Relaxed crystal structures

La7Ni8AuO16(O2)8 (P1), relaxed in r2SCAN+U:
{"group": "P1", "cell": {"a": 7.931, "b": 8.104, "c": 11.202, "alpha": 75.88, "beta": 74.79, "gamma": 65.23}, "sites": [["Au", "1a", 0.0769, 0.8231, 0.0658], ["La", "1a", 0.5273, -0.0073, -0.0084], ["La", "1a", 0.0263, 0.4507, -0.0145], ["La", "1a", 0.5297, 0.4728, -0.0088], ["La", "1a", -0.0133, 0.0243, 0.5082], ["La", "1a", 0.4929, 0.0211, 0.4962], ["La", "1a", -0.0122, 0.521, 0.5112], ["La", "1a", 0.4861, 0.5225, 0.5129], ["Ni", "1a", 0.2531, 0.2489, 0.2472], ["Ni", "1a", 0.7492, 0.2495, 0.2471], ["Ni", "1a", 0.2675, 0.7489, 0.2588], ["Ni", "1a", 0.7476, 0.7421, 0.2538], ["Ni", "1a", 0.2564, 0.245, 0.7385], ["Ni", "1a", 0.7353, 0.2623, 0.7428], ["Ni", "1a", 0.2451, 0.7701, 0.7574], ["Ni", "1a", 0.7715, 0.7544, 0.7531], ["O", "1a", 0.0015, 0.084, 0.2474], ["O", "1a", 0.5013, 0.0795, 0.2565], ["O", "1a", -0.0086, 0.5762, 0.2738], ["O", "1a", 0.5081, 0.5789, 0.271], ["O", "1a", -0.0158, 0.098, 0.7146], ["O", "1a", 0.5054, 0.0911, 0.7032], ["O", "1a", 0.0196, 0.5846, 0.7336], ["O", "1a", 0.5001, 0.6089, 0.7497], ["O", "1a", 0.4999, 0.4177, 0.2429], ["O", "1a", 1.0069, 0.4145, 0.2325], ["O", "1a", 0.5013, 0.9093, 0.2355], ["O", "1a", 1.0115, 0.9074, 0.2384], ["O", "1a", 0.484, 0.433, 0.7583], ["O", "1a", 1.0041, 0.4052, 0.7608], ["O", "1a", 0.5266, 0.9178, 0.7836], ["O", "1a", 0.992, 0.9145, 0.7587], ["O", "1a", 0.1844, 0.2001, 0.414], ["O", "1a", 0.6941, 0.1964, 0.4146], ["O", "1a", 0.1876, 0.7105, 0.4218], ["O", "1a", 0.6771, 0.7114, 0.4196], ["O", "1a", 0.2434, 0.1835, 0.9008], ["O", "1a", 0.691, 0.1868, 0.9041], ["O", "1a", 0.1987, 0.678, 0.9243], ["O", "1a", 0.7231, 0.6663, 0.916], ["O", "1a", 0.3242, 0.2988, 0.0816], ["O", "1a", 0.8045, 0.3212, 0.0848], ["O", "1a", 0.3341, 0.788, 0.0865], ["O", "1a", 0.8254, 0.808, 0.0874], ["O", "1a", 0.2948, 0.3353, 0.5745], ["O", "1a", 0.7864, 0.3478, 0.5791], ["O", "1a", 0.2973, 0.836, 0.592], ["O", "1a", 0.8006, 0.8257, 0.5861]]}

La7BiNi8O16(O2)8 (P1), relaxed in r2SCAN+U:
{"group": "P1", "cell": {"a": 7.927, "b": 8.016, "c": 11.481, "alpha": 72.35, "beta": 74.62, "gamma": 63.83}, "sites": [["Bi", "1a", 0.0103, 0.9843, -0.0005], ["La", "1a", 0.502, -0.0002, -0.0007], ["La", "1a", 0, 0.4949, 0], ["La", "1a", 0.5027, 0.4968, 0.0012], ["La", "1a", -0.0006, 0.0009, 0.499], ["La", "1a", 0.5002, -0.0001, 0.5], ["La", "1a", 0, 0.4995, 0.501], ["La", "1a", 0.5003, 0.4997, 0.4994], ["Ni", "1a", 0.2503, 0.2502, 0.2495], ["Ni", "1a", 0.7477, 0.2507, 0.2504], ["Ni", "1a", 0.2471, 0.752, 0.2493], ["Ni", "1a", 0.7536, 0.7513, 0.2496], ["Ni", "1a", 0.2493, 0.2476, 0.7506], ["Ni", "1a", 0.7487, 0.25, 0.7517], ["Ni", "1a", 0.2485, 0.7525, 0.7495], ["Ni", "1a", 0.7509, 0.7495, 0.7503], ["O", "1a", -0.0005, 0.0857, 0.261], ["O", "1a", 0.502, 0.084, 0.2604], ["O", "1a", 0.0042, 0.5836, 0.2623], ["O", "1a", 0.4994, 0.5859, 0.259], ["O", "1a", -0.0015, 0.0818, 0.7659], ["O", "1a", 0.5016, 0.0826, 0.7606], ["O", "1a", 0.0031, 0.5834, 0.7613], ["O", "1a", 0.4984, 0.5835, 0.7634], ["O", "1a", 0.4953, 0.4167, 0.2402], ["O", "1a", 0.9991, 0.418, 0.239], ["O", "1a", 0.5018, 0.9162, 0.237], ["O", "1a", 0.9967, 0.9196, 0.2373], ["O", "1a", 0.4973, 0.4169, 0.7388], ["O", "1a", 0.998, 0.4158, 0.7405], ["O", "1a", 0.4993, 0.9147, 0.7388], ["O", "1a", 0.9986, 0.9188, 0.7362], ["O", "1a", 0.1916, 0.1942, 0.4155], ["O", "1a", 0.69, 0.1952, 0.4166], ["O", "1a", 0.1901, 0.6964, 0.4153], ["O", "1a", 0.6912, 0.695, 0.4153], ["O", "1a", 0.1918, 0.1884, 0.9166], ["O", "1a", 0.6875, 0.1964, 0.9164], ["O", "1a", 0.1867, 0.7063, 0.9165], ["O", "1a", 0.6913, 0.695, 0.9165], ["O", "1a", 0.3086, 0.3053, 0.0831], ["O", "1a", 0.8059, 0.3112, 0.0855], ["O", "1a", 0.3033, 0.8054, 0.0834], ["O", "1a", 0.8155, 0.8052, 0.0831], ["O", "1a", 0.3083, 0.3053, 0.5844], ["O", "1a", 0.8101, 0.3043, 0.5854], ["O", "1a", 0.3101, 0.8038, 0.584], ["O", "1a", 0.8097, 0.8044, 0.5843]]}

La7Ni8ScO16(O2)8 (P1), relaxed in r2SCAN+U:
{"group": "P1", "cell": {"a": 7.814, "b": 7.998, "c": 11.406, "alpha": 72.17, "beta": 74.97, "gamma": 64.4}, "sites": [["Sc", "1a", 0.0285, 0.962, -0.0089], ["La", "1a", 0.5052, -0.0017, -0.0002], ["La", "1a", 0, 0.494, -0.0005], ["La", "1a", 0.5021, 0.4983, 0.002], ["La", "1a", -0.0008, 0.0019, 0.4969], ["La", "1a", 0.5004, -0.0005, 0.4995], ["La", "1a", -0.001, 0.4995, 0.5026], ["La", "1a", 0.4997, 0.498, 0.5026], ["Ni", "1a", 0.2523, 0.2504, 0.2479], ["Ni", "1a", 0.7398, 0.2567, 0.2516], ["Ni", "1a", 0.2387, 0.76, 0.2431], ["Ni", "1a", 0.765, 0.7554, 0.2464], ["Ni", "1a", 0.2397, 0.2405, 0.7562], ["Ni", "1a", 0.7583, 0.2411, 0.7614], ["Ni", "1a", 0.2521, 0.7488, 0.7491], ["Ni", "1a", 0.7514, 0.7507, 0.7504], ["O", "1a", -0.0062, 0.0911, 0.2564], ["O", "1a", 0.5063, 0.086, 0.2589], ["O", "1a", 0.0139, 0.5822, 0.2628], ["O", "1a", 0.4908, 0.5926, 0.2593], ["O", "1a", 0.0078, 0.0687, 0.7763], ["O", "1a", 0.4946, 0.0796, 0.7655], ["O", "1a", 0.006, 0.5823, 0.7602], ["O", "1a", 0.5036, 0.5783, 0.7655], ["O", "1a", 0.4842, 0.4214, 0.2446], ["O", "1a", 1.0006, 0.4207, 0.2386], ["O", "1a", 0.5109, 0.918, 0.2328], ["O", "1a", 0.9924, 0.9364, 0.2167], ["O", "1a", 0.5007, 0.4036, 0.7539], ["O", "1a", 0.9896, 0.4158, 0.7449], ["O", "1a", 0.4979, 0.9127, 0.7388], ["O", "1a", 1.0038, 0.9179, 0.7339], ["O", "1a", 0.1933, 0.1938, 0.4148], ["O", "1a", 0.6881, 0.1975, 0.4194], ["O", "1a", 0.1791, 0.7073, 0.411], ["O", "1a", 0.6941, 0.6937, 0.4128], ["O", "1a", 0.1743, 0.163, 0.9226], ["O", "1a", 0.7166, 0.18, 0.9274], ["O", "1a", 0.1844, 0.7141, 0.9163], ["O", "1a", 0.6927, 0.7007, 0.9172], ["O", "1a", 0.3097, 0.3015, 0.0795], ["O", "1a", 0.7943, 0.3332, 0.0887], ["O", "1a", 0.2955, 0.8064, 0.0769], ["O", "1a", 0.8362, 0.8135, 0.0786], ["O", "1a", 0.3042, 0.3055, 0.589], ["O", "1a", 0.8101, 0.3012, 0.5922], ["O", "1a", 0.3147, 0.7974, 0.583], ["O", "1a", 0.8087, 0.8045, 0.5841]]}

La7Ni8HfO16(O2)8 (P1), relaxed in r2SCAN+U:
{"group": "P1", "cell": {"a": 7.747, "b": 7.729, "c": 11.994, "alpha": 69.84, "beta": 73.71, "gamma": 62.85}, "sites": [["Hf", "1a", 0.004, 1.011, 0.0107], ["La", "1a", 0.5014, 0.0213, -0.0004], ["La", "1a", 0.0122, 0.5163, -0.0029], ["La", "1a", 0.5003, 0.5249, 0.0043], ["La", "1a", 0.0037, -0.0351, 0.504], ["La", "1a", 0.4969, -0.0171, 0.5012], ["La", "1a", 0.0057, 0.466, 0.5082], ["La", "1a", 0.4978, 0.4877, 0.4939], ["Ni", "1a", 0.25, 0.251, 0.2494], ["Ni", "1a", 0.7598, 0.2493, 0.2487], ["Ni", "1a", 0.2483, 0.755, 0.2478], ["Ni", "1a", 0.7603, 0.7571, 0.247], ["Ni", "1a", 0.2469, 0.2448, 0.7541], ["Ni", "1a", 0.755, 0.247, 0.757], ["Ni", "1a", 0.2485, 0.7578, 0.7547], ["Ni", "1a", 0.7512, 0.7444, 0.755], ["O", "1a", 0.9849, 0.0137, 0.2668], ["O", "1a", 0.5135, 0.1519, 0.265], ["O", "1a", -0.0004, 0.5225, 0.2578], ["O", "1a", 0.5398, 0.6494, 0.2589], ["O", "1a", 0.0268, 0.1713, 0.7361], ["O", "1a", 0.4009, -0.0186, 0.8198], ["O", "1a", 0.0216, 0.6562, 0.7562], ["O", "1a", 0.3788, 0.4831, 0.8385], ["O", "1a", 0.5329, 0.4915, 0.2227], ["O", "1a", -0.0143, 0.3605, 0.2298], ["O", "1a", 0.5155, 0.9844, 0.2353], ["O", "1a", 0.9593, 0.8889, 0.2118], ["O", "1a", 0.4764, 0.3267, 0.7775], ["O", "1a", 1.1175, 0.5172, 0.6843], ["O", "1a", 0.4811, 0.8368, 0.7533], ["O", "1a", 0.1195, 1.0242, 0.6711], ["O", "1a", 0.1848, 0.1735, 0.4149], ["O", "1a", 0.704, 0.1896, 0.4154], ["O", "1a", 0.1803, 0.6716, 0.4197], ["O", "1a", 0.7117, 0.6902, 0.4138], ["O", "1a", 0.1373, 0.2241, 0.9176], ["O", "1a", 0.7459, 0.1906, 0.9151], ["O", "1a", 0.141, 0.7866, 0.9132], ["O", "1a", 0.7076, 0.7075, 0.9163], ["O", "1a", 0.3177, 0.3201, 0.0826], ["O", "1a", 0.8211, 0.2806, 0.0822], ["O", "1a", 0.2896, 0.8434, 0.0735], ["O", "1a", 0.8192, 0.8302, 0.0779], ["O", "1a", 0.3421, 0.2545, 0.592], ["O", "1a", 0.7782, 0.2844, 0.5999], ["O", "1a", 0.3428, 0.7451, 0.5958], ["O", "1a", 0.7932, 0.7804, 0.597]]}

LaNiO2(O2) (P-1), relaxed in r2SCAN+U:
{"group": "P-1", "cell": {"a": 8.151, "b": 3.932, "c": 5.738, "alpha": 75.4, "beta": 75.48, "gamma": 59.33}, "sites": [["La", "2i", 0.2593, -0.0101, 0.0043], ["Ni", "1g", 0, 0.5, 0.5], ["Ni", "1h", 0.5, 0.5, 0.5], ["O", "2i", 0.3687, 0.3559, 0.3508], ["O", "2i", 0.2694, 1.1452, 0.4927], ["O", "2i", 0.9651, 0.3502, 0.8194], ["O", "2i", 0.4084, 0.392, 0.8244]]}

LiLa7Ni8O16(O2)8 (P1), relaxed in r2SCAN+U:
{"group": "P1", "cell": {"a": 7.884, "b": 8, "c": 11.603, "alpha": 72.32, "beta": 75.18, "gamma": 64.8}, "sites": [["Li", "1a", 0.0476, 0.8727, 0.0176], ["La", "1a", 0.5029, -0.0033, -0.0019], ["La", "1a", 0.0007, 0.4877, 0], ["La", "1a", 0.4974, 0.4951, 0.0032], ["La", "1a", -0.0015, 0, 0.5024], ["La", "1a", 0.4998, -0.0016, 0.5021], ["La", "1a", 0.001, 0.4987, 0.5002], ["La", "1a", 0.5, 0.5028, 0.4951], ["Ni", "1a", 0.2505, 0.2454, 0.2546], ["Ni", "1a", 0.7311, 0.2514, 0.2514], ["Ni", "1a", 0.2538, 0.7543, 0.2451], ["Ni", "1a", 0.7581, 0.7486, 0.2466], ["Ni", "1a", 0.2571, 0.2543, 0.7481], ["Ni", "1a", 0.7361, 0.2528, 0.7543], ["Ni", "1a", 0.2594, 0.7522, 0.7544], ["Ni", "1a", 0.7485, 0.7477, 0.7492], ["O", "1a", 0.977, 0.0759, 0.2658], ["O", "1a", 0.5004, 0.0769, 0.268], ["O", "1a", 0.0065, 0.5804, 0.2643], ["O", "1a", 0.4957, 0.5839, 0.2616], ["O", "1a", 0.9616, 0.0604, 0.8016], ["O", "1a", 0.5073, 0.084, 0.7578], ["O", "1a", -0.002, 0.5855, 0.7626], ["O", "1a", 0.5047, 0.5879, 0.7615], ["O", "1a", 0.4842, 0.4163, 0.2464], ["O", "1a", 1.0023, 0.4135, 0.2419], ["O", "1a", 0.5082, 0.9153, 0.2322], ["O", "1a", 0.017, 0.9362, 0.2125], ["O", "1a", 0.5043, 0.4328, 0.724], ["O", "1a", 1.0049, 0.4169, 0.7361], ["O", "1a", 0.4995, 0.9186, 0.7354], ["O", "1a", 0.0178, 0.933, 0.7351], ["O", "1a", 0.1896, 0.189, 0.4191], ["O", "1a", 0.6903, 0.1972, 0.4171], ["O", "1a", 0.1844, 0.7087, 0.4092], ["O", "1a", 0.6931, 0.6955, 0.4134], ["O", "1a", 0.2138, 0.2178, 0.9079], ["O", "1a", 0.6548, 0.2189, 0.9123], ["O", "1a", 0.196, 0.6829, 0.9139], ["O", "1a", 0.69, 0.697, 0.9122], ["O", "1a", 0.3073, 0.2959, 0.0925], ["O", "1a", 0.788, 0.3295, 0.0942], ["O", "1a", 0.3065, 0.794, 0.0837], ["O", "1a", 0.8195, 0.7922, 0.085], ["O", "1a", 0.3105, 0.3067, 0.5813], ["O", "1a", 0.8226, 0.2909, 0.592], ["O", "1a", 0.3067, 0.8014, 0.5882], ["O", "1a", 0.8111, 0.8043, 0.5843]]}

LiLa7Ni8O16(O2)8 (P1), relaxed in HSE06:
{"group": "P1", "cell": {"a": 7.916, "b": 8.029, "c": 11.606, "alpha": 71.65, "beta": 75.03, "gamma": 64.62}, "sites": [["Li", "1a", 0.0529, 0.859, 0.0217], ["La", "1a", 0.5024, -0.0028, -0.0022], ["La", "1a", 0.0009, 0.4869, -0.0001], ["La", "1a", 0.4986, 0.4934, 0.0028], ["La", "1a", -0.0019, 0.0002, 0.5033], ["La", "1a", 0.4993, -0.0013, 0.5021], ["La", "1a", 0.0007, 0.4981, 0.5007], ["La", "1a", 0.4988, 0.5029, 0.4949], ["Ni", "1a", 0.251, 0.2446, 0.2546], ["Ni", "1a", 0.7291, 0.2521, 0.2516], ["Ni", "1a", 0.255, 0.7532, 0.2451], ["Ni", "1a", 0.7573, 0.7463, 0.247], ["Ni", "1a", 0.2582, 0.2564, 0.7474], ["Ni", "1a", 0.7362, 0.2531, 0.7545], ["Ni", "1a", 0.2605, 0.7508, 0.7552], ["Ni", "1a", 0.7477, 0.7483, 0.7492], ["O", "1a", 0.9724, 0.0717, 0.2681], ["O", "1a", 0.4964, 0.0726, 0.2707], ["O", "1a", 0.002, 0.5771, 0.2671], ["O", "1a", 0.4916, 0.58, 0.2646], ["O", "1a", 0.9581, 0.0545, 0.8038], ["O", "1a", 0.5038, 0.0829, 0.7601], ["O", "1a", -0.0067, 0.5853, 0.7654], ["O", "1a", 0.5023, 0.5879, 0.7631], ["O", "1a", 0.4865, 0.4165, 0.2441], ["O", "1a", 0.0072, 0.4139, 0.2388], ["O", "1a", 0.5119, 0.9162, 0.2298], ["O", "1a", 0.0209, 0.9403, 0.211], ["O", "1a", 0.5123, 0.4382, 0.7192], ["O", "1a", 0.0098, 0.4211, 0.7328], ["O", "1a", 0.5028, 0.9216, 0.7329], ["O", "1a", 0.0208, 0.935, 0.7355], ["O", "1a", 0.1883, 0.1896, 0.4184], ["O", "1a", 0.6895, 0.1983, 0.4165], ["O", "1a", 0.1844, 0.7102, 0.4082], ["O", "1a", 0.6921, 0.6949, 0.4134], ["O", "1a", 0.2152, 0.2232, 0.9058], ["O", "1a", 0.6503, 0.2213, 0.9103], ["O", "1a", 0.1976, 0.6811, 0.9138], ["O", "1a", 0.6889, 0.6989, 0.9113], ["O", "1a", 0.3086, 0.2939, 0.0937], ["O", "1a", 0.788, 0.3293, 0.0955], ["O", "1a", 0.3087, 0.7896, 0.0853], ["O", "1a", 0.8201, 0.7889, 0.0869], ["O", "1a", 0.3113, 0.3052, 0.5811], ["O", "1a", 0.8258, 0.2864, 0.5937], ["O", "1a", 0.3049, 0.8024, 0.5901], ["O", "1a", 0.8114, 0.8039, 0.5851]]}

NaLa7Ni8O16(O2)8 (P-1), relaxed in r2SCAN+U:
{"group": "P-1", "cell": {"a": 7.906, "b": 7.97, "c": 11.652, "alpha": 72.19, "beta": 75.05, "gamma": 64.67}, "sites": [["Na", "1a", 0, 0, 0], ["La", "1b", 0, 0, 0.5], ["La", "1c", 0, 0.5, 0], ["La", "1d", 0.5, 0, 0], ["La", "1e", 0.5, 0.5, 0], ["La", "1f", 0.5, 0, 0.5], ["La", "1g", 0, 0.5, 0.5], ["La", "1h", 0.5, 0.5, 0.5], ["Ni", "2i", 0.2508, 0.2498, 0.2523], ["Ni", "2i", 0.2511, 0.2523, 0.7507], ["Ni", "2i", 0.2605, 0.7496, 0.2473], ["Ni", "2i", 0.2618, 0.7507, 0.7513], ["O", "2i", 0.001, 0.4174, 0.7354], ["O", "2i", 0.0024, 0.4151, 0.2385], ["O", "2i", 0.017, 0.9261, 0.7334], ["O", "2i", 0.0267, 0.9336, 0.2121], ["O", "2i", 0.1834, 0.7064, 0.4102], ["O", "2i", 0.1886, 0.1939, 0.4168], ["O", "2i", 0.1992, 0.2108, 0.9113], ["O", "2i", 0.2019, 0.6816, 0.9096], ["O", "2i", 0.3083, 0.8022, 0.5856], ["O", "2i", 0.3091, 0.3002, 0.0899], ["O", "2i", 0.3092, 0.3042, 0.5842], ["O", "2i", 0.326, 0.7895, 0.0875], ["O", "2i", 0.4923, 0.4131, 0.2413], ["O", "2i", 0.498, 0.5746, 0.269], ["O", "2i", 0.4993, 0.0794, 0.2667], ["O", "2i", 0.4992, 0.9156, 0.2374]]}

La7Ni8ScO16(O2)8 (P1), relaxed in r2SCAN+U:
{"group": "P1", "cell": {"a": 10.578, "b": 10.862, "c": 7.315, "alpha": 49.43, "beta": 108.59, "gamma": 103.51}, "sites": [["Sc", "1a", 0.0023, 0.9874, 0.9764], ["La", "1a", 0.3699, 0.1189, 0.0031], ["La", "1a", 0.7511, 0.2557, -0.006], ["La", "1a", 0.1199, 0.3639, 0.0026], ["La", "1a", 0.499, 0.4989, 0.0024], ["La", "1a", 0.8781, 0.6239, 0.0084], ["La", "1a", 0.2493, 0.7465, -0.0004], ["La", "1a", 0.6352, 0.879, -0.0028], ["Ni", "1a", -0.0135, -0.0054, 0.4983], ["Ni", "1a", 0.3756, 0.1222, 0.5011], ["Ni", "1a", 0.7592, 0.25, 0.5137], ["Ni", "1a", 0.117, 0.3593, 0.5105], ["Ni", "1a", 0.501, 0.504, 0.4984], ["Ni", "1a", 0.8982, 0.6447, 0.4921], ["Ni", "1a", 0.2347, 0.7459, 0.4887], ["Ni", "1a", 0.627, 0.876, 0.5015], ["O", "1a", 0.1291, 0.9033, 0.5405], ["O", "1a", 0.5311, 0.0585, 0.5219], ["O", "1a", 0.9086, 0.17, 0.5496], ["O", "1a", 0.2728, 0.2945, 0.5343], ["O", "1a", 0.6595, 0.4435, 0.5196], ["O", "1a", 0.04, 0.5528, 0.5256], ["O", "1a", 0.3939, 0.6835, 0.517], ["O", "1a", 0.7857, 0.8126, 0.5318], ["O", "1a", 0.0733, 0.8206, 0.438], ["O", "1a", 0.4723, 0.9434, 0.4765], ["O", "1a", 0.8413, 0.0756, 0.4693], ["O", "1a", 0.2192, 0.1833, 0.4802], ["O", "1a", 0.6053, 0.3197, 0.4902], ["O", "1a", 0.9681, 0.4381, 0.486], ["O", "1a", 0.3428, 0.5662, 0.4741], ["O", "1a", 0.7409, 0.7125, 0.4579], ["O", "1a", 0.1322, 0.206, 0.8432], ["O", "1a", 0.5232, 0.3641, 0.829], ["O", "1a", 0.9065, 0.4926, 0.8293], ["O", "1a", 0.2659, 0.614, 0.8227], ["O", "1a", 0.6503, 0.7358, 0.8337], ["O", "1a", 0.0225, 0.878, 0.8313], ["O", "1a", 0.4027, 0.9851, 0.8318], ["O", "1a", 0.7917, 0.1098, 0.8431], ["O", "1a", 0.8715, 0.7839, 0.1471], ["O", "1a", 0.208, 0.8862, 0.1589], ["O", "1a", 0.6002, 0.0105, 0.1701], ["O", "1a", 0.9717, 0.1369, 0.1747], ["O", "1a", 0.3482, 0.2588, 0.168], ["O", "1a", 0.7288, 0.3865, 0.1776], ["O", "1a", 0.1007, 0.5081, 0.1804], ["O", "1a", 0.475, 0.6386, 0.1676]]}

La7Ni8ScO16(O2)8 (P1), relaxed in r2SCAN+U:
{"group": "P1", "cell": {"a": 15.735, "b": 7.229, "c": 6.964, "alpha": 112.53, "beta": 57.45, "gamma": 94.27}, "sites": [["Sc", "1a", 0.0141, 0.944, 1.0036], ["La", "1a", 0.2468, -0.0092, 0.0105], ["La", "1a", 0.5018, 0, 0.001], ["La", "1a", 0.7572, 0.0057, -0.0037], ["La", "1a", 0.1221, 0.4767, -0.0045], ["La", "1a", 0.3752, 0.4937, -0.002], ["La", "1a", 0.6263, 0.5049, 0.0033], ["La", "1a", 0.8762, 0.5091, -0.0026], ["Ni", "1a", -0.004, 0.0037, 0.5017], ["Ni", "1a", 0.2394, -0.0105, 0.5169], ["Ni", "1a", 0.5, -0.0008, 0.502], ["Ni", "1a", 0.7623, 0.0096, 0.4893], ["Ni", "1a", 0.129, 0.5, 0.4933], ["Ni", "1a", 0.375, 0.4944, 0.5], ["Ni", "1a", 0.6242, 0.5047, 0.5052], ["Ni", "1a", 0.8736, 0.5035, 0.4951], ["O", "1a", 0.9605, 0.348, 0.501], ["O", "1a", 0.2078, 0.3334, 0.5142], ["O", "1a", 0.4574, 0.3396, 0.5191], ["O", "1a", 0.708, 0.3541, 0.5249], ["O", "1a", 0.0552, 0.8615, 0.5897], ["O", "1a", 0.3245, 0.8403, 0.5334], ["O", "1a", 0.5841, 0.8463, 0.5184], ["O", "1a", 0.8386, 0.8484, 0.5154], ["O", "1a", 0.9373, 0.1477, 0.4182], ["O", "1a", 0.1588, 0.1539, 0.5007], ["O", "1a", 0.4155, 0.1521, 0.4856], ["O", "1a", 0.6779, 0.1564, 0.4673], ["O", "1a", 0.0477, 0.6545, 0.4746], ["O", "1a", 0.2922, 0.6449, 0.4779], ["O", "1a", 0.5416, 0.6595, 0.4864], ["O", "1a", 0.7914, 0.6676, 0.4835], ["O", "1a", 0.1462, 0.0741, 0.8522], ["O", "1a", 0.414, 0.104, 0.8361], ["O", "1a", 0.6711, 0.1116, 0.8233], ["O", "1a", 0.9063, 0.1447, 0.8217], ["O", "1a", 0.0471, 0.627, 0.8308], ["O", "1a", 0.2901, 0.6045, 0.8338], ["O", "1a", 0.5384, 0.613, 0.8394], ["O", "1a", 0.7921, 0.6193, 0.8339], ["O", "1a", 0.8577, 0.9098, 0.1511], ["O", "1a", 0.0823, 0.8629, 0.1677], ["O", "1a", 0.3284, 0.8884, 0.1832], ["O", "1a", 0.5855, 0.894, 0.1691], ["O", "1a", 0.9566, 0.4033, 0.165], ["O", "1a", 0.2089, 0.3742, 0.1589], ["O", "1a", 0.4608, 0.3856, 0.1663], ["O", "1a", 0.7087, 0.3973, 0.173]]}

La7Ni8ScO16(O2)8 (P1), relaxed in r2SCAN+U:
{"group": "P1", "cell": {"a": 13.373, "b": 7.253, "c": 6.959, "alpha": 73.12, "beta": 74.49, "gamma": 74.1}, "sites": [["Sc", "1a", 0.0001, 0.9514, 0.0516], ["La", "1a", 0.0005, 0.4986, 0.4977], ["La", "1a", 0.2478, 0.7517, 0.2549], ["La", "1a", 0.2438, 0.2421, 0.7511], ["La", "1a", 0.5001, 0, -0.0002], ["La", "1a", 0.5, 0.4979, 0.5034], ["La", "1a", 0.7523, 0.753, 0.2509], ["La", "1a", 0.7551, 0.2467, 0.7544], ["Ni", "1a", 0.251, 0.2451, 0.2471], ["Ni", "1a", 0.2382, 0.754, 0.7582], ["Ni", "1a", 0.5, -0.0006, 0.501], ["Ni", "1a", 0.4998, 0.4996, 0.002], ["Ni", "1a", 0.7626, 0.2434, 0.2493], ["Ni", "1a", 0.7503, 0.7533, 0.7527], ["Ni", "1a", 0.9959, 0.0108, 0.4913], ["Ni", "1a", -0.0001, 0.5075, 0.9875], ["O", "1a", 0.0425, 0.3058, 0.204], ["O", "1a", 0.0232, 0.8406, 0.7394], ["O", "1a", 0.2923, 0.0429, 0.4676], ["O", "1a", 0.2875, 0.5594, 0.9728], ["O", "1a", 0.5445, 0.2999, 0.219], ["O", "1a", 0.5425, 0.8014, 0.7212], ["O", "1a", 0.7988, 0.0457, 0.4741], ["O", "1a", 0.7958, 0.555, 0.9703], ["O", "1a", 0.9545, 0.7072, 0.7741], ["O", "1a", 0.9678, 0.1821, 0.2443], ["O", "1a", 0.7078, 0.9533, 0.5333], ["O", "1a", 0.7157, 0.4381, 0.0318], ["O", "1a", 0.4552, 0.6996, 0.7844], ["O", "1a", 0.4578, 0.197, 0.2807], ["O", "1a", 0.199, 0.9555, 0.5367], ["O", "1a", 0.2082, 0.4422, 0.029], ["O", "1a", 0.1663, 0.9135, 0.9334], ["O", "1a", 0.1965, 0.4148, 0.4103], ["O", "1a", 0.4428, 0.666, 0.169], ["O", "1a", 0.4417, 0.168, 0.6652], ["O", "1a", 0.6946, 0.9215, 0.92], ["O", "1a", 0.6979, 0.4122, 0.4134], ["O", "1a", 0.9517, 0.6832, 0.1522], ["O", "1a", 0.9384, 0.1973, 0.6269], ["O", "1a", 0.8313, 0.072, 0.083], ["O", "1a", 0.8051, 0.5875, 0.5858], ["O", "1a", 0.5563, 0.3328, 0.8358], ["O", "1a", 0.5587, 0.8307, 0.3363], ["O", "1a", 0.3046, 0.0752, 0.082], ["O", "1a", 0.3008, 0.5874, 0.5915], ["O", "1a", 0.0573, 0.3447, 0.822], ["O", "1a", 0.0521, 0.8279, 0.3393]]}

La7Ni8InO16(O2)8 (P1), relaxed in r2SCAN+U:
{"group": "P1", "cell": {"a": 15.766, "b": 7.231, "c": 6.974, "alpha": 112.39, "beta": 57.38, "gamma": 94.3}, "sites": [["In", "1a", 0.0113, 0.9537, 0.0001], ["La", "1a", 0.2478, 0.99, 0.0076], ["La", "1a", 0.5017, -0.0001, 0.0001], ["La", "1a", 0.7561, 0.0061, 0.995], ["La", "1a", 0.1222, 0.4788, 1.0004], ["La", "1a", 0.3754, 0.4935, 0.9979], ["La", "1a", 0.6259, 0.5056, 0.0036], ["La", "1a", 0.876, 0.5074, 0.9992], ["Ni", "1a", 0.9978, 0.0044, 0.5021], ["Ni", "1a", 0.24, 0.9879, 0.5127], ["Ni", "1a", 0.5003, 0.9992, 0.5008], ["Ni", "1a", 0.7617, 0.0117, 0.49], ["Ni", "1a", 0.1294, 0.4981, 0.4961], ["Ni", "1a", 0.375, 0.494, 0.4999], ["Ni", "1a", 0.6242, 0.5049, 0.5047], ["Ni", "1a", 0.8729, 0.5053, 0.4983], ["O", "1a", 0.9589, 0.3505, 0.5068], ["O", "1a", 0.2073, 0.3321, 0.5179], ["O", "1a", 0.4571, 0.3397, 0.5194], ["O", "1a", 0.7076, 0.3547, 0.5253], ["O", "1a", 0.0599, 0.8609, 0.5826], ["O", "1a", 0.3247, 0.8401, 0.532], ["O", "1a", 0.5842, 0.8466, 0.5177], ["O", "1a", 0.8388, 0.8502, 0.5138], ["O", "1a", 0.9373, 0.1495, 0.423], ["O", "1a", 0.1607, 0.1503, 0.493], ["O", "1a", 0.4161, 0.1515, 0.4838], ["O", "1a", 0.6773, 0.1575, 0.4677], ["O", "1a", 0.0482, 0.6551, 0.4786], ["O", "1a", 0.2923, 0.6447, 0.4776], ["O", "1a", 0.542, 0.6596, 0.4852], ["O", "1a", 0.7915, 0.6694, 0.4846], ["O", "1a", 0.1483, 0.0812, 0.8518], ["O", "1a", 0.4148, 0.1045, 0.8343], ["O", "1a", 0.6708, 0.1124, 0.823], ["O", "1a", 0.908, 0.1423, 0.8229], ["O", "1a", 0.0474, 0.6183, 0.8305], ["O", "1a", 0.2904, 0.6041, 0.8331], ["O", "1a", 0.5388, 0.6134, 0.8382], ["O", "1a", 0.7915, 0.6201, 0.8359], ["O", "1a", 0.8547, 0.9112, 0.1502], ["O", "1a", 0.0835, 0.8629, 0.1721], ["O", "1a", 0.3298, 0.8873, 0.1798], ["O", "1a", 0.5855, 0.8937, 0.1682], ["O", "1a", 0.9558, 0.403, 0.1687], ["O", "1a", 0.2097, 0.3745, 0.1615], ["O", "1a", 0.4607, 0.3856, 0.1664], ["O", "1a", 0.7085, 0.3963, 0.1725]]}
